Relaxed structures: I4/mmm Cs2HgO2(001) on P63/mmc MoTe2(0001)

3 cells of Cs2HgO2(001) on 5 of MoTe2(0001), with [1-10] along [1-100]; the film is strained by −0.3% and −4.1% in the plane and +2.1% along its normal. The learned potential PET-MAD placed the film on the substrate, for up to three pairs of terminations. DFT then relaxed up to 6 Å on each side of the interface, with the rest of the substrate held and the rest of the film rigid, and the same atoms of each slab alone.

The strained slab of I4/mmm Cs2HgO2(001) alone (18 Cs, 9 Hg and 18 O atoms), relaxed in r2SCAN+rVV10:
45
Lattice="0 6.1415 0 -8.8645 -3.0708 0 0 0 33.6" pbc="T T F"
Cs -8.262 -2.518 6.838
Cs -5.307 0.553 6.838
Cs -2.352 3.624 6.838
O -8.261 0.553 7.403
O -2.351 0.553 7.403
O -5.306 3.624 7.403
Hg -8.265 0.55 9.37
Hg -2.355 0.55 9.37
Hg -5.31 3.621 9.37
O -8.268 0.547 11.336
O -2.358 0.547 11.336
O -5.313 3.618 11.336
Cs -8.266 -2.522 11.84
Cs -5.311 0.548 11.84
Cs -2.357 3.619 11.84
Cs -8.267 0.549 14.329
Cs -2.357 0.549 14.329
Cs -5.312 3.619 14.329
O -8.268 -2.526 14.823
O -5.313 0.545 14.823
O -2.358 3.616 14.823
Hg -8.268 -2.525 16.807
Hg -5.313 0.546 16.807
Hg -2.358 3.616 16.807
O -8.268 -2.526 18.792
O -5.313 0.544 18.792
O -2.359 3.615 18.792
Cs -8.266 0.548 19.285
Cs -2.357 0.548 19.285
Cs -5.311 3.619 19.285
Cs -8.267 -2.522 21.774
Cs -5.312 0.549 21.774
Cs -2.357 3.619 21.774
O -8.268 0.545 22.268
O -2.358 0.545 22.268
O -5.313 3.616 22.268
Hg -8.266 0.548 24.238
Hg -2.357 0.548 24.238
Hg -5.311 3.619 24.238
O -8.261 0.55 26.203
O -2.351 0.55 26.203
O -5.306 3.62 26.203
Cs -8.262 -2.519 26.837
Cs -5.307 0.552 26.837
Cs -2.353 3.623 26.837
